Relaxed surfaces of BaAg4As2 (R-3m)

Miller indices refer to the conventional cell with roughly a = 4.6 Å, c = 24.8 Å. A slab's termination, or an adsorbate's site, needn't be the most stable one. Unless it was free, the lattice is the bulk crystal's, which may come from another functional.

A (10-14) slab (12 Ag, 6 As and 3 Ba atoms), relaxed in r2SCAN with the first 7 atoms held:
21
Lattice="4.6121 0 0 0 9.973 0 0 0 25.3665" pbc="T T F"
Ag 2.306 0.454 11.277
Ag 0 2.113 11.804
As 2.306 3.249 12.661
Ba 0 5.707 12.683
As 2.306 8.165 12.705
Ag 0 9.301 13.563
Ag 2.306 0.987 14.089
Ag 0 8.289 8.251
Ag 2.306 9.964 8.535
As 0 0.995 9.031
Ba 2.306 3.619 9.192
As 0 5.974 9.293
Ag 2.306 7.114 10.019
Ag 0 8.849 10.88
Ag 0 2.565 14.486
Ag 2.306 4.301 15.348
As 0 5.44 16.074
Ba 2.306 7.795 16.175
As 0 0.446 16.336
Ag 2.306 1.45 16.832
Ag 0 3.125 17.115

A (10-14) slab (12 Ag, 6 As and 3 Ba atoms), relaxed in r2SCAN with the first 12 atoms held:
21
Lattice="4.6121 0 0 0 9.973 0 0 0 25.3665" pbc="T T F"
Ag 0 8.289 7.001
Ag 2.306 9.964 7.285
As 0 0.995 7.781
Ba 2.306 3.619 7.942
As 0 5.974 8.043
Ag 2.306 7.114 8.769
Ag 0 8.849 9.63
Ag 2.306 0.454 10.027
Ag 0 2.113 10.554
As 2.306 3.249 11.411
Ba 0 5.707 11.433
As 2.306 8.165 11.455
Ag 0 9.271 12.504
Ag 2.306 0.891 12.73
Ag 0 2.483 13.245
Ag 2.306 4.295 14.065
As 0 5.43 14.82
Ba 2.306 7.767 14.964
As 0 0.412 15.135
Ag 2.306 1.463 15.463
Ag 0 3.121 15.854

A (10-14) slab with H2O added as an adsorbate (24 Ag, 12 As, 6 Ba, 2 H and 1 O atoms), relaxed in r2SCAN with the first 24 atoms held:
45
Lattice="9.2243 0 0 0 9.973 0 0 0 25.3665" pbc="T T F"
Ag 0 8.289 7.001
Ag 4.612 8.289 7.001
Ag 2.306 9.964 7.285
Ag 6.918 9.964 7.285
As 0 0.995 7.781
As 4.612 0.995 7.781
Ba 2.306 3.619 7.942
Ba 6.918 3.619 7.942
As 0 5.974 8.043
As 4.612 5.974 8.043
Ag 2.306 7.114 8.769
Ag 6.918 7.114 8.769
Ag 0 8.849 9.63
Ag 4.612 8.849 9.63
Ag 2.306 0.454 10.027
Ag 6.918 0.454 10.027
Ag 0 2.113 10.554
Ag 4.612 2.113 10.554
As 2.306 3.249 11.411
As 6.918 3.249 11.411
Ba 0 5.707 11.433
Ba 4.612 5.707 11.433
As 2.306 8.165 11.455
As 6.918 8.165 11.455
Ag 0.169 9.263 12.502
Ag 4.769 9.272 12.494
Ag 2.581 0.901 12.745
Ag 7.212 0.9 12.746
Ag 4.93 2.444 13.233
Ag 0.313 2.478 13.238
Ag 2.322 4.376 14.044
Ag 6.923 4.344 14.055
As 4.615 5.443 14.835
As 9.207 5.431 14.826
Ba 6.888 7.777 14.961
As 4.394 0.444 15.104
As 9.014 0.436 15.101
Ba 2.264 7.815 15.092
Ag 6.701 1.445 15.475
Ag 2.087 1.497 15.466
Ag 4.404 3.118 15.797
Ag 8.99 3.112 15.809
H 1.528 5.635 17.07
H 3.058 5.666 17.089
O 2.279 6.195 17.335

A (10-14) slab (24 Ag, 12 As and 6 Ba atoms), relaxed in r2SCAN with the first 24 atoms held:
42
Lattice="9.2243 0 0 0 9.973 0 0 0 25.3665" pbc="T T F"
Ag 0 8.289 7.001
Ag 4.612 8.289 7.001
Ag 2.306 9.964 7.285
Ag 6.918 9.964 7.285
As 0 0.995 7.781
As 4.612 0.995 7.781
Ba 2.306 3.619 7.942
Ba 6.918 3.619 7.942
As 0 5.974 8.043
As 4.612 5.974 8.043
Ag 2.306 7.114 8.769
Ag 6.918 7.114 8.769
Ag 0 8.849 9.63
Ag 4.612 8.849 9.63
Ag 2.306 0.454 10.027
Ag 6.918 0.454 10.027
Ag 0 2.113 10.554
Ag 4.612 2.113 10.554
As 2.306 3.249 11.411
As 6.918 3.249 11.411
Ba 0 5.707 11.433
Ba 4.612 5.707 11.433
As 2.306 8.165 11.455
As 6.918 8.165 11.455
Ag 0.171 9.279 12.49
Ag 4.787 9.288 12.492
Ag 2.602 0.907 12.751
Ag 7.222 0.913 12.751
Ag 0.334 2.47 13.233
Ag 4.943 2.461 13.232
Ag 2.307 4.381 14.075
Ag 6.916 4.378 14.078
As 4.598 5.478 14.83
As 9.212 5.475 14.829
Ba 2.276 7.791 14.967
Ba 6.89 7.79 14.962
As 4.389 0.451 15.103
As 9.003 0.451 15.102
Ag 2.081 1.481 15.479
Ag 6.694 1.479 15.477
Ag 4.386 3.144 15.783
Ag 8.998 3.144 15.784

A (10-14) slab with NH3 added as an adsorbate (24 Ag, 12 As, 6 Ba, 3 H and 1 N atoms), relaxed in r2SCAN with the first 24 atoms held:
46
Lattice="9.2243 0 0 0 9.973 0 0 0 25.3665" pbc="T T F"
Ag 0 8.289 7.001
Ag 4.612 8.289 7.001
Ag 2.306 9.964 7.285
Ag 6.918 9.964 7.285
As 0 0.995 7.781
As 4.612 0.995 7.781
Ba 2.306 3.619 7.942
Ba 6.918 3.619 7.942
As 0 5.974 8.043
As 4.612 5.974 8.043
Ag 2.306 7.114 8.769
Ag 6.918 7.114 8.769
Ag 0 8.849 9.63
Ag 4.612 8.849 9.63
Ag 2.306 0.454 10.027
Ag 6.918 0.454 10.027
Ag 0 2.113 10.554
Ag 4.612 2.113 10.554
As 2.306 3.249 11.411
As 6.918 3.249 11.411
Ba 0 5.707 11.433
Ba 4.612 5.707 11.433
As 2.306 8.165 11.455
As 6.918 8.165 11.455
Ag 0.03 9.053 12.45
Ag 4.625 9.382 12.44
Ag 2.043 1.04 12.756
Ag 7.462 1.127 12.76
Ag 4.806 2.133 13.252
Ag 2.501 4.232 13.88
Ag 6.788 4.298 14.027
Ag 9.205 2.845 14.374
As 9.216 5.426 14.748
As 9.204 0.278 14.907
As 4.609 5.491 14.909
Ba 2.323 7.809 14.869
Ba 6.884 7.829 14.887
As 4.558 0.463 15.388
Ag 6.927 1.417 15.485
Ag 2.211 1.473 15.506
Ag 4.569 3.115 15.772
Ag 1.334 4.324 16.52
H 2.664 2.696 18.316
H 3.354 4.173 18.325
N 2.461 3.69 18.364
H 2.025 3.886 19.257

A (10-14) slab with NH3 added as an adsorbate (24 Ag, 12 As, 6 Ba, 3 H and 1 N atoms), relaxed in r2SCAN with the first 24 atoms held:
46
Lattice="9.2243 0 0 0 9.973 0 0 0 25.3665" pbc="T T F"
Ag 0 8.289 7.001
Ag 4.612 8.289 7.001
Ag 2.306 9.964 7.285
Ag 6.918 9.964 7.285
As 0 0.995 7.781
As 4.612 0.995 7.781
Ba 2.306 3.619 7.942
Ba 6.918 3.619 7.942
As 0 5.974 8.043
As 4.612 5.974 8.043
Ag 2.306 7.114 8.769
Ag 6.918 7.114 8.769
Ag 0 8.849 9.63
Ag 4.612 8.849 9.63
Ag 2.306 0.454 10.027
Ag 6.918 0.454 10.027
Ag 0 2.113 10.554
Ag 4.612 2.113 10.554
As 2.306 3.249 11.411
As 6.918 3.249 11.411
Ba 0 5.707 11.433
Ba 4.612 5.707 11.433
As 2.306 8.165 11.455
As 6.918 8.165 11.455
Ag 0.018 9.087 12.478
Ag 4.625 9.409 12.475
Ag 7.157 0.945 12.7
Ag 2.134 0.953 12.711
Ag 4.665 2.277 13.253
Ag 0.012 2.72 13.666
Ag 2.416 4.312 14.012
Ag 6.817 4.318 14.031
As 0.004 5.387 14.697
As 9.202 0.266 14.926
As 4.611 5.501 14.871
Ba 2.326 7.821 14.906
Ba 6.89 7.82 14.902
As 4.584 0.527 15.343
Ag 2.185 1.538 15.417
Ag 6.984 1.538 15.397
Ag 4.587 3.15 15.814
Ag 9.153 3.617 16.389
H 9.14 1.299 17.696
N 9.099 2.214 18.14
H 8.243 2.264 18.68
H 0.66 2.295 18.775

A (10-14) slab (24 Ag, 12 As and 6 Ba atoms), relaxed in r2SCAN with the first 24 atoms held:
42
Lattice="9.2243 0 0 0 9.973 0 0 0 25.3665" pbc="T T F"
Ag 0 8.289 7.001
Ag 4.612 8.289 7.001
Ag 2.306 9.964 7.285
Ag 6.918 9.964 7.285
As 0 0.995 7.781
As 4.612 0.995 7.781
Ba 2.306 3.619 7.942
Ba 6.918 3.619 7.942
As 0 5.974 8.043
As 4.612 5.974 8.043
Ag 2.306 7.114 8.769
Ag 6.918 7.114 8.769
Ag 0 8.849 9.63
Ag 4.612 8.849 9.63
Ag 2.306 0.454 10.027
Ag 6.918 0.454 10.027
Ag 0 2.113 10.554
Ag 4.612 2.113 10.554
As 2.306 3.249 11.411
As 6.918 3.249 11.411
Ba 0 5.707 11.433
Ba 4.612 5.707 11.433
As 2.306 8.165 11.455
As 6.918 8.165 11.455
Ag 4.652 9.303 12.424
Ag 9.19 9.288 12.423
Ag 2.302 1.012 12.764
Ag 8.334 1.905 13.148
Ag 5.46 1.941 13.162
Ag 2.317 4.228 13.733
Ag 6.914 4.349 14.388
Ba 2.306 7.912 14.856
Ba 6.917 7.895 14.917
As 0.062 5.534 14.966
As 4.547 5.531 14.972
As 0.015 0.415 15.123
As 4.594 0.418 15.135
Ag 0.053 3.075 15.508
Ag 4.555 3.079 15.547
Ag 2.303 1.449 15.555
Ag 6.916 1.43 15.615
Ag 2.294 4.675 16.357

A (10-14) slab with NH3 added as an adsorbate (24 Ag, 12 As, 6 Ba, 3 H and 1 N atoms), relaxed in r2SCAN with the first 24 atoms held:
46
Lattice="9.2243 0 0 0 9.973 0 0 0 25.3665" pbc="T T F"
Ag 0 8.289 7.001
Ag 4.612 8.289 7.001
Ag 2.306 9.964 7.285
Ag 6.918 9.964 7.285
As 0 0.995 7.781
As 4.612 0.995 7.781
Ba 2.306 3.619 7.942
Ba 6.918 3.619 7.942
As 0 5.974 8.043
As 4.612 5.974 8.043
Ag 2.306 7.114 8.769
Ag 6.918 7.114 8.769
Ag 0 8.849 9.63
Ag 4.612 8.849 9.63
Ag 2.306 0.454 10.027
Ag 6.918 0.454 10.027
Ag 0 2.113 10.554
Ag 4.612 2.113 10.554
As 2.306 3.249 11.411
As 6.918 3.249 11.411
Ba 0 5.707 11.433
Ba 4.612 5.707 11.433
As 2.306 8.165 11.455
As 6.918 8.165 11.455
Ag 4.625 9.392 12.446
Ag 0.025 9.054 12.458
Ag 2.038 1.03 12.743
Ag 7.384 1.082 12.742
Ag 4.755 2.156 13.258
Ag 2.485 4.245 13.896
Ag 6.782 4.298 14.021
Ag 9.195 2.82 14.259
As 9.213 5.413 14.736
As 9.196 0.27 14.913
As 4.608 5.492 14.893
Ba 2.318 7.802 14.877
Ba 6.879 7.824 14.89
As 4.558 0.474 15.394
Ag 6.929 1.429 15.471
Ag 2.202 1.47 15.484
Ag 4.561 3.126 15.788
Ag 1.204 4.201 16.519
H 3.047 3.057 18.178
N 2.077 3.282 18.378
H 1.606 2.41 18.589
H 2.049 3.867 19.204

A (10-14) slab (24 Ag, 12 As and 6 Ba atoms), relaxed in r2SCAN with the first 24 atoms held:
42
Lattice="9.2243 0 0 0 9.973 0 0 0 25.3665" pbc="T T F"
Ag 0 8.289 7.001
Ag 4.612 8.289 7.001
Ag 2.306 9.964 7.285
Ag 6.918 9.964 7.285
As 0 0.995 7.781
As 4.612 0.995 7.781
Ba 2.306 3.619 7.942
Ba 6.918 3.619 7.942
As 0 5.974 8.043
As 4.612 5.974 8.043
Ag 2.306 7.114 8.769
Ag 6.918 7.114 8.769
Ag 0 8.849 9.63
Ag 4.612 8.849 9.63
Ag 2.306 0.454 10.027
Ag 6.918 0.454 10.027
Ag 0 2.113 10.554
Ag 4.612 2.113 10.554
As 2.306 3.249 11.411
As 6.918 3.249 11.411
Ba 0 5.707 11.433
Ba 4.612 5.707 11.433
As 2.306 8.165 11.455
As 6.918 8.165 11.455
Ag 9.201 9.204 12.419
Ag 4.672 9.381 12.438
Ag 2.218 1.002 12.765
Ag 8.11 1.71 13.062
Ag 5.265 2.107 13.236
Ag 2.676 3.99 13.763
Ag 6.894 4.352 14.427
Ba 2.319 7.904 14.844
Ba 6.919 7.901 14.932
As 0.042 0.408 15.032
As 4.555 5.499 15.046
As 0.014 5.579 14.975
As 4.63 0.422 15.216
Ag 0.1 3.071 15.22
Ag 2.328 1.441 15.551
Ag 6.954 1.442 15.622
Ag 4.601 3.069 15.778
Ag 2.185 4.727 16.281
